Relaxed structures: Pm-3m ScRh3(100) on I4/mmm TiAl3(001)

1 cell of ScRh3(100) on 1 of TiAl3(001), with [001] along [100]; the film is strained by −1.9% and −1.9% in the plane and +2.2% along its normal. The learned potential PET-MAD placed the film on the substrate, for up to three pairs of terminations. DFT then relaxed up to 6 Å on each side of the interface, with the rest of the substrate held and the rest of the film rigid, and the same atoms of each slab alone.

The interface (9 Al, 9 Rh, 3 Sc and 3 Ti atoms), relaxed in r2SCAN+rVV10:
24
Lattice="3.8156 0 0 0 3.8156 0 0 0 35.84" pbc="T T F"
Al 3.814 3.811 6.823
Ti 1.906 1.902 6.928
Al 3.814 1.909 8.973
Al 1.904 3.814 8.973
Al 1.907 1.908 11.111
Ti 0 0 11.175
Al 1.906 0.001 13.296
Al 3.813 1.908 13.297
Al 3.813 0.002 15.398
Ti 1.905 1.909 15.453
Al 1.904 0.002 17.548
Al 3.812 1.91 17.534
Rh 1.904 1.91 19.095
Rh 3.812 0.002 19.215
Sc 1.904 0.003 21.165
Rh 3.812 1.91 21.16
Rh 3.811 0.003 23.148
Rh 1.904 1.911 23.143
Sc 1.903 0.004 25.108
Rh 3.811 1.911 25.124
Rh 3.812 0.001 27.09
Rh 1.906 1.91 27.09
Rh 3.815 1.909 29.03
Sc 1.907 0.002 29.055

The strained slab of Pm-3m ScRh3(100) alone (9 Rh and 3 Sc atoms), relaxed in r2SCAN+rVV10:
12
Lattice="3.8156 0 0 0 3.8156 0 0 0 23.04" pbc="T T F"
Rh 0.002 0.003 6.596
Rh 1.909 1.91 6.596
Sc 1.909 0.003 8.512
Rh 0.001 1.911 8.564
Rh 0.001 0.003 10.5
Rh 1.909 1.911 10.5
Sc 1.908 0.005 12.468
Rh 0.001 1.911 12.485
Rh 0.002 0.001 14.45
Rh 1.911 1.911 14.451
Sc 1.912 0.002 16.416
Rh 0.004 1.91 16.391

The interface (9 Al, 9 Rh, 3 Sc and 3 Ti atoms), relaxed in r2SCAN+rVV10:
24
Lattice="3.8156 0 0 0 3.8156 0 0 0 35.84" pbc="T T F"
Al 1.906 0.002 6.797
Al 0 1.908 6.797
Ti 0.001 3.814 8.837
Al 1.907 1.908 8.896
Al 1.907 0 10.982
Al 0 1.907 10.983
Al 3.814 0.001 13.116
Ti 1.906 1.909 13.107
Al 1.905 0.002 15.256
Al 3.813 1.911 15.256
Ti 3.811 0.005 17.448
Al 1.903 1.912 17.453
Rh 1.903 0.005 19.194
Rh 3.811 1.913 19.194
Sc 3.811 0.006 21.235
Rh 1.903 1.913 21.202
Rh 1.902 0.006 23.2
Rh 3.81 1.914 23.2
Sc 3.81 0.007 25.16
Rh 1.902 1.914 25.177
Rh 1.903 0.004 27.142
Rh 3.812 1.913 27.143
Sc 3.814 0.005 29.108
Rh 1.906 1.912 29.083
